Relaxed structures from a DFT study of B on C's site at the stacking fault (4,1) on (0001) in SiC (P63mc); 4H polytype

They can include metastable forms, forms that only their symmetry keeps from distorting, and reference structures, such as a clean host or a free molecule. Many lattices were held, and may come from another functional. Learned potentials proposed many of the starting structures, and made any amorphous part.

A periodic cell with the fault and a point defect at one site (1 B, 107 C and 108 Si atoms, charge -1), relaxed in r2SCAN:
216
Lattice="9.2277 -5.3276 0 0 10.6552 0 0 0 22.6585" pbc="T T T"
Si 7.681 -2.664 -0.002
Si 0.006 0.003 -0.002
Si 3.076 -0.022 0.007
Si 6.146 0.003 -0.002
Si 9.223 0.007 -0.002
Si 1.519 2.674 0.007
Si 4.632 2.674 0.007
Si 7.699 2.664 -0.002
Si 3.076 5.321 -0.002
Si 6.157 5.335 -0.002
Si 1.534 7.983 -0.002
Si 4.618 7.983 -0.002
C 7.685 -2.662 1.898
C 0.004 0.002 1.899
C 3.076 -0.021 1.92
C 6.148 0.002 1.899
C 9.224 0.003 1.898
C 1.52 2.674 1.919
C 4.632 2.674 1.92
C 7.694 2.666 1.898
C 3.076 5.324 1.899
C 6.156 5.331 1.898
C 1.537 7.987 1.898
C 4.614 7.987 1.898
Si 6.152 -3.552 2.518
Si 9.226 -3.547 2.521
Si 4.611 -0.892 2.521
Si 7.686 -0.886 2.515
Si 3.076 1.776 2.495
Si 6.154 1.781 2.521
Si 1.533 4.439 2.521
Si 4.619 4.439 2.521
Si 7.693 4.442 2.515
Si 0 7.104 2.518
Si 3.076 7.1 2.515
Si 1.541 9.763 2.521
C 6.152 -3.552 4.411
C 9.224 -3.553 4.414
C 4.617 -0.89 4.414
C 7.69 -0.888 4.409
C 3.076 1.776 4.403
C 6.156 1.774 4.414
C 1.537 4.444 4.414
C 4.614 4.444 4.414
C 7.689 4.44 4.409
C 0 7.104 4.411
C 3.076 7.104 4.409
C 1.534 9.765 4.414
Si 3.076 -1.775 5.036
Si 6.153 -1.776 5.038
Si 1.539 0.889 5.032
Si 4.612 0.889 5.032
Si 7.69 0.887 5.038
Si 0 3.552 5.035
Si 3.076 3.55 5.032
Si 6.151 3.552 5.035
Si 9.226 3.552 5.038
Si 1.538 6.217 5.038
Si 4.613 6.217 5.038
Si 7.689 6.215 5.038
C 3.076 -1.775 6.933
C 6.153 -1.776 6.934
C 1.538 0.888 6.931
C 4.614 0.888 6.931
C 7.691 0.887 6.934
C 0 3.552 6.933
C 3.076 3.552 6.931
C 6.152 3.552 6.933
C 9.226 3.552 6.934
C 1.538 6.217 6.934
C 4.613 6.217 6.934
C 7.689 6.215 6.934
Si 6.152 -3.551 7.555
Si 1.537 -0.887 7.552
Si 4.614 -0.887 7.553
Si 7.691 -0.888 7.555
Si 0 1.776 7.553
Si 3.076 1.776 7.552
Si 6.151 1.776 7.552
Si 1.538 4.44 7.552
Si 4.613 4.44 7.552
Si 7.689 4.44 7.555
Si 0 7.104 7.555
Si 3.076 7.105 7.555
C 6.152 -3.551 9.443
C 1.538 -0.887 9.442
C 4.614 -0.887 9.442
C 7.69 -0.888 9.443
C 0 1.776 9.442
C 3.076 1.776 9.442
C 6.151 1.776 9.442
C 1.538 4.44 9.442
C 4.613 4.44 9.442
C 7.689 4.44 9.443
C 0 7.104 9.443
C 3.076 7.104 9.443
Si 4.614 -2.663 10.068
Si 7.69 -2.664 10.068
Si 0 0 10.068
Si 3.076 0 10.068
Si 6.152 0 10.068
Si 1.538 2.664 10.068
Si 4.613 2.664 10.068
Si 7.689 2.664 10.068
Si 0 5.328 10.068
Si 3.076 5.328 10.068
Si 6.151 5.328 10.068
Si 1.537 7.992 10.068
C 4.614 -2.663 11.955
C 7.69 -2.664 11.955
C 0 0 11.955
C 3.076 0 11.955
C 6.152 0 11.955
C 1.538 2.664 11.955
C 4.613 2.664 11.955
C 7.689 2.664 11.955
C 0 5.328 11.955
C 3.076 5.328 11.955
C 6.151 5.328 11.955
C 1.537 7.992 11.955
Si 7.689 -4.44 12.583
Si 3.076 -1.776 12.582
Si 6.152 -1.776 12.583
Si 1.538 0.888 12.583
Si 4.614 0.888 12.583
Si 7.69 0.888 12.583
Si 0 3.552 12.582
Si 3.076 3.552 12.583
Si 6.151 3.552 12.582
Si 9.227 3.552 12.583
Si 1.538 6.217 12.583
Si 4.613 6.216 12.583
C 3.076 -1.777 14.465
C 6.153 -1.776 14.467
C 1.537 0.888 14.466
C 4.614 0.887 14.466
C 7.69 0.887 14.467
C -0.001 3.552 14.465
C 3.076 3.552 14.466
C 6.152 3.552 14.465
C 9.227 3.551 14.467
C 1.538 6.216 14.467
C 4.614 6.216 14.467
C 7.689 6.215 14.467
Si 6.152 -3.552 15.103
Si 9.226 -3.551 15.1
Si 4.614 -0.89 15.101
Si 7.69 -0.888 15.103
Si 3.076 1.776 15.102
Si 6.153 1.777 15.1
Si 1.536 4.44 15.1
Si 4.615 4.44 15.101
Si 7.689 4.439 15.103
Si 0 7.103 15.103
Si 3.076 7.104 15.103
Si 1.538 9.766 15.1
C 6.152 -3.552 16.991
C 9.224 -3.551 16.985
C 4.614 -0.892 16.985
C 7.69 -0.889 16.991
C 3.076 1.775 16.987
C 6.155 1.777 16.985
C 1.535 4.441 16.985
C 4.617 4.441 16.985
C 7.69 4.439 16.991
C 0 7.103 16.991
C 3.076 7.103 16.991
C 1.537 9.763 16.985
Si 7.69 -4.44 17.627
Si 3.076 -1.775 17.627
Si 6.151 -1.776 17.627
Si 1.533 0.885 17.619
Si 4.619 0.885 17.619
Si 7.689 0.888 17.627
Si 0.001 3.551 17.627
Si 3.076 3.557 17.619
Si 6.151 3.551 17.627
Si 1.538 6.215 17.627
Si 4.614 6.215 17.627
Si 0 8.879 17.627
C 3.076 -1.775 19.516
C 6.153 -1.778 19.515
C 1.525 0.88 19.49
C 4.626 0.88 19.49
C 7.691 0.887 19.515
C 9.227 3.55 19.515
C 0.001 3.551 19.516
C 3.076 3.566 19.49
C 6.151 3.551 19.516
C 1.537 6.217 19.515
C 4.614 6.217 19.515
C 7.688 6.215 19.515
Si 6.152 -3.552 20.145
Si 1.537 -0.883 20.148
Si 4.615 -0.883 20.148
Si 7.69 -0.889 20.145
Si 0.004 1.772 20.148
Si 3.076 1.775 20.128
Si 6.148 1.772 20.148
Si 1.543 4.437 20.148
Si 4.609 4.437 20.148
Si 7.689 4.439 20.145
Si 0 7.103 20.145
Si 3.076 7.104 20.145
C 6.152 -3.552 22.03
C 9.198 -3.549 22.032
C 4.627 -0.916 22.032
C 7.688 -0.887 22.031
B 3.076 1.775 22.035
C 6.182 1.778 22.032
C 7.692 4.441 22.031
C 1.521 4.464 22.032
C 4.631 4.464 22.032
C 0 7.103 22.03
C 3.076 7.101 22.031
C 1.525 9.74 22.032

A periodic cell with the fault and a point defect at one site (1 B, 107 C and 108 Si atoms, charge -1), relaxed in r2SCAN:
216
Lattice="9.2277 -5.3276 0 0 10.6552 0 0 0 22.6585" pbc="T T T"
Si 4.618 -2.666 0.005
Si 7.698 -2.665 0.006
Si 3.072 -0.007 0.006
Si 6.152 -0.001 0.005
Si 1.53 2.663 0.006
Si 4.611 2.662 0.005
Si 7.686 2.671 0.006
Si 0 5.332 0.005
Si 3.076 5.327 0.005
Si 6.156 5.321 0.006
Si 1.542 7.998 0.006
C 4.618 -2.667 1.896
C 7.681 -2.636 1.897
B 0 -0.001 1.899
C 3.105 -0.006 1.897
C 6.152 0 1.897
C 7.67 2.642 1.897
C 1.547 2.692 1.897
C 4.61 2.661 1.897
C 0 5.332 1.897
C 3.076 5.327 1.897
C 6.123 5.321 1.897
C 1.558 7.969 1.897
Si 6.16 -3.557 2.512
Si 1.554 -0.897 2.53
Si 4.623 -0.891 2.516
Si 7.688 -0.88 2.516
Si 0 1.794 2.53
Si 3.068 1.771 2.512
Si 6.146 1.769 2.516
Si 1.54 4.448 2.516
Si 4.605 4.437 2.516
Si 7.674 4.43 2.53
Si 0 7.113 2.512
Si 3.083 7.097 2.516
C 6.155 -3.553 4.407
C 1.556 -0.899 4.436
C 4.618 -0.891 4.411
C 7.691 -0.883 4.411
C 0 1.797 4.436
C 3.074 1.774 4.407
C 6.147 1.774 4.411
C 1.537 4.445 4.411
C 4.611 4.436 4.411
C 7.672 4.429 4.436
C 0 7.107 4.407
C 3.081 7.102 4.411
Si 7.695 -4.442 5.034
Si 3.082 -1.779 5.045
Si 6.156 -1.777 5.034
Si 1.534 0.885 5.034
Si 4.611 0.885 5.034
Si 7.689 0.892 5.034
Si 6.147 3.549 5.045
Si 0.001 3.558 5.045
Si 3.073 3.551 5.034
Si 1.539 6.219 5.034
Si 4.617 6.213 5.034
Si 0.001 8.885 5.034
C 7.69 -4.44 6.936
C 3.084 -1.78 6.943
C 6.155 -1.776 6.934
C 1.539 0.888 6.936
C 4.613 0.886 6.934
C 7.689 0.89 6.934
C 6.145 3.548 6.943
C 0.001 3.56 6.943
C 3.074 3.551 6.934
C 1.539 6.218 6.934
C 4.616 6.213 6.934
C 0 8.879 6.936
Si 6.154 -3.553 7.553
Si 1.54 -0.889 7.552
Si 4.617 -0.89 7.555
Si 7.691 -0.885 7.555
Si 0.001 1.778 7.552
Si 3.075 1.775 7.553
Si 6.15 1.774 7.556
Si 1.538 4.443 7.555
Si 4.612 4.438 7.556
Si 7.689 4.439 7.552
Si 0 7.106 7.553
Si 3.079 7.102 7.555
C 6.152 -3.551 9.445
C 1.539 -0.888 9.445
C 4.616 -0.888 9.447
C 7.689 -0.887 9.447
C 0 1.777 9.445
C 3.077 1.776 9.445
C 6.152 1.775 9.447
C 1.539 4.441 9.447
C 4.613 4.44 9.447
C 7.69 4.44 9.445
C 0.001 7.103 9.445
C 3.077 7.102 9.447
Si 4.615 -2.664 10.068
Si 7.69 -2.664 10.068
Si 0.001 0 10.067
Si 3.076 0 10.067
Si 6.152 0 10.071
Si 1.538 2.664 10.068
Si 4.614 2.664 10.068
Si 7.69 2.664 10.068
Si 0.001 5.328 10.068
Si 3.076 5.328 10.071
Si 6.152 5.328 10.068
Si 1.539 7.992 10.068
C 4.615 -2.664 11.958
C 7.69 -2.663 11.958
C 0 0 11.957
C 3.076 0 11.957
C 6.152 0 11.959
C 1.538 2.664 11.957
C 4.614 2.664 11.958
C 7.69 2.664 11.957
C 0.001 5.328 11.958
C 3.076 5.328 11.959
C 6.152 5.328 11.958
C 1.539 7.992 11.957
Si 7.69 -4.439 12.582
Si 3.077 -1.776 12.582
Si 6.152 -1.776 12.583
Si 1.538 0.888 12.582
Si 4.614 0.888 12.583
Si 7.69 0.889 12.583
Si 0 3.552 12.582
Si 3.076 3.552 12.583
Si 6.152 3.552 12.583
Si 1.538 6.216 12.583
Si 4.615 6.216 12.583
Si 0.001 8.88 12.582
C 7.69 -4.439 14.469
C 3.077 -1.776 14.469
C 6.152 -1.776 14.469
C 1.538 0.888 14.469
C 4.614 0.888 14.469
C 7.69 0.888 14.469
C 0 3.552 14.469
C 3.076 3.552 14.469
C 6.152 3.552 14.469
C 1.538 6.216 14.469
C 4.614 6.216 14.469
C 0 8.879 14.469
Si 6.152 -3.551 15.102
Si 1.538 -0.888 15.101
Si 4.615 -0.888 15.101
Si 7.69 -0.887 15.101
Si 0 1.776 15.101
Si 3.076 1.776 15.102
Si 6.152 1.775 15.101
Si 1.539 4.44 15.101
Si 4.613 4.44 15.101
Si 7.69 4.44 15.101
Si 0 7.103 15.102
Si 3.076 7.103 15.101
C 6.151 -3.551 16.991
C 1.539 -0.889 16.99
C 4.615 -0.888 16.99
C 7.689 -0.887 16.99
C 0 1.777 16.99
C 3.076 1.776 16.991
C 6.151 1.775 16.99
C 1.539 4.441 16.99
C 4.613 4.44 16.99
C 7.689 4.439 16.99
C 0 7.103 16.99
C 3.077 7.102 16.99
Si 7.69 -4.439 17.624
Si 3.079 -1.777 17.622
Si 6.153 -1.776 17.626
Si 1.538 0.888 17.624
Si 4.613 0.887 17.626
Si 7.69 0.889 17.626
Si 0 3.555 17.622
Si 3.075 3.552 17.626
Si 6.149 3.55 17.622
Si 1.538 6.216 17.626
Si 4.614 6.215 17.626
Si 0 8.879 17.624
C 7.69 -4.44 19.509
C 3.082 -1.779 19.504
C 6.154 -1.777 19.515
C 1.538 0.888 19.509
C 4.613 0.886 19.515
C 7.689 0.889 19.515
C 6.146 3.548 19.505
C 0 3.558 19.505
C 3.074 3.551 19.515
C 1.539 6.217 19.514
C 4.615 6.214 19.515
C 0 8.879 19.509
Si 6.155 -3.554 20.147
Si 1.544 -0.892 20.136
Si 4.615 -0.89 20.145
Si 7.691 -0.887 20.145
Si 0 1.783 20.136
Si 3.073 1.774 20.147
Si 6.15 1.776 20.145
Si 1.537 4.441 20.145
Si 4.613 4.437 20.145
Si 7.684 4.436 20.136
Si 0 7.107 20.147
Si 3.078 7.104 20.145
C 6.155 -3.554 22.029
C 1.551 -0.896 21.998
C 4.616 -0.89 22.026
C 7.691 -0.885 22.026
C 0 1.79 21.998
C 3.073 1.774 22.029
C 6.149 1.774 22.026
C 1.537 4.443 22.026
C 4.612 4.437 22.026
C 7.677 4.432 21.998
C 0 7.107 22.029
C 3.079 7.102 22.026
Si 0 0 22.64
